Relaxed surfaces of Li2PdCl6 (C2/m)

Miller indices refer to the conventional cell with roughly a = 6.2 Å, b = 10.7 Å, c = 6.2 Å, beta = 109.3°. A slab's termination, or an adsorbate's site, needn't be the most stable one. Unless it was free, the lattice is the bulk crystal's, which may come from another functional.

A (001) slab (18 Cl, 6 Li and 3 Pd atoms), relaxed in r2SCAN+rVV10:
27
Lattice="6.1556 0 0 3.056 5.3434 0 0 0 28.6424" pbc="T T F"
Cl 6.11 0.079 7.261
Cl 3.246 1.726 7.254
Cl 6.102 3.382 7.254
Pd 5.15 1.734 8.598
Li 2.068 3.515 8.596
Li 5.134 5.293 8.596
Cl 4.202 0.082 9.947
Cl 7.054 1.737 9.947
Cl 4.191 3.388 9.924
Cl 5.109 1.805 12.999
Cl 2.242 3.454 12.973
Cl 5.1 5.112 12.973
Li 1.072 1.68 14.321
Pd 4.146 3.463 14.321
Li 7.221 5.247 14.321
Cl 3.184 5.122 15.643
Cl 3.193 1.815 15.669
Cl 6.051 3.473 15.669
Cl 1.035 1.501 18.695
Cl 4.102 3.539 18.718
Cl 7.395 5.19 18.695
Li 3.159 1.634 20.046
Li 6.225 3.412 20.046
Pd 3.143 5.193 20.045
Cl 5.283 1.504 21.381
Cl 2.191 3.545 21.388
Cl 5.047 5.201 21.388

A (11-2) slab (24 Cl, 8 Li and 4 Pd atoms), relaxed in r2SCAN+rVV10:
36
Lattice="6.1556 0 0 0.9609 10.6845 0 0 0 27.0623" pbc="T T F"
Cl 4.111 3.605 7.346
Cl 1.199 5.122 8.072
Li 6.139 3.116 8.537
Cl 4.042 6.499 8.979
Pd 3.061 4.391 9.269
Cl 2.03 2.32 9.526
Cl 0.923 8.295 10.044
Li 6.136 5.966 10.188
Cl 4.923 3.714 10.502
Cl 4.217 9.687 10.936
Li 3.05 7.447 11.099
Cl 2.064 5.153 11.237
Cl 6.112 0.396 11.825
Pd 6.122 8.965 12.068
Cl 5.167 6.852 12.329
Cl 2.993 2.079 12.983
Li 3.034 10.448 13.043
Cl 1.871 8.239 13.203
Cl 6.292 3.47 13.859
Li 5.129 1.26 14.019
Cl 5.171 9.63 14.08
Cl 2.996 4.856 14.733
Pd 2.041 2.744 14.995
Cl 1.09 0.628 15.238
Cl 6.1 6.556 15.825
Li 5.113 4.262 15.963
Cl 3.946 2.021 16.126
Cl 3.24 7.994 16.56
Li 2.028 5.742 16.875
Cl 1.084 3.414 17.018
Cl 6.134 9.388 17.536
Pd 5.102 7.317 17.793
Cl 4.122 5.21 18.083
Li 2.024 8.592 18.526
Cl 0.809 6.587 18.991
Cl 4.052 8.103 19.716

A (111) slab (24 Cl, 8 Li and 4 Pd atoms), relaxed in r2SCAN+rVV10:
36
Lattice="6.1556 0 0 -2.0514 9.1664 0 0 0 28.6533" pbc="T T F"
Cl 3.993 6.485 7.267
Cl 0.745 5.099 8.219
Li 1.959 7.149 8.373
Cl -0.084 8.089 9.213
Cl 4.054 3.885 9.314
Pd -1.116 6.01 9.287
Li 1.964 4.591 10.442
Cl 3.179 6.875 10.4
Cl 1.005 2.275 10.576
Cl -0.123 5.565 11.362
Li 5.043 3.25 11.534
Cl 3.87 0.995 11.612
Pd 1.966 1.846 12.657
Cl 2.926 3.969 12.652
Cl -1.042 8.89 12.66
Cl 0.064 2.701 13.702
Li 5.043 0.463 13.77
Cl 2.013 7.297 13.915
Cl 2.922 1.415 14.739
Li -0.107 8.25 14.883
Cl -1.284 6.012 14.951
Cl 2.01 4.743 16.002
Pd 2.97 6.866 15.996
Cl 3.926 8.989 15.993
Cl 1.065 7.718 17.041
Li -0.108 5.462 17.12
Cl 5.058 3.147 17.291
Cl 3.93 6.437 18.078
Li 2.971 4.122 18.212
Cl 1.756 1.837 18.253
Cl 0.882 4.828 19.34
Cl 5.02 0.623 19.441
Pd -0.104 2.702 19.366
Li 2.977 1.563 20.28
Cl 4.19 3.613 20.434
Cl 0.943 2.227 21.386

A (001) slab (24 Cl, 8 Li and 4 Pd atoms), relaxed in r2SCAN+rVV10 with the first 12 atoms held:
36
Lattice="6.1556 0 0 3.056 5.3434 0 0 0 34.4703" pbc="T T F"
Li 1.072 1.68 14.321
Pd 4.146 3.463 14.321
Li 7.221 5.247 14.321
Cl 3.196 1.818 15.674
Cl 6.047 3.472 15.674
Cl 3.188 5.116 15.655
Cl 1.037 1.497 18.796
Cl 4.101 3.543 18.815
Cl 7.397 5.187 18.796
Li 3.161 1.635 20.149
Li 6.223 3.412 20.149
Pd 3.142 5.195 20.149
Cl 6.11 0.079 7.261
Cl 3.246 1.726 7.254
Cl 6.102 3.382 7.254
Pd 5.15 1.734 8.598
Li 2.068 3.515 8.596
Li 5.134 5.293 8.596
Cl 4.202 0.082 9.947
Cl 7.054 1.737 9.947
Cl 4.191 3.388 9.924
Cl 5.109 1.805 12.999
Cl 2.242 3.454 12.973
Cl 5.1 5.112 12.973
Cl 5.28 1.51 21.471
Cl 2.188 3.547 21.497
Cl 5.046 5.205 21.497
Cl 3.334 1.578 24.523
Cl 6.186 3.233 24.523
Cl 3.098 5.271 24.546
Pd 5.238 1.582 25.873
Li 2.154 3.366 25.874
Li 5.221 5.144 25.874
Cl 0.986 1.589 27.216
Cl 4.279 3.236 27.209
Cl 7.343 5.277 27.216
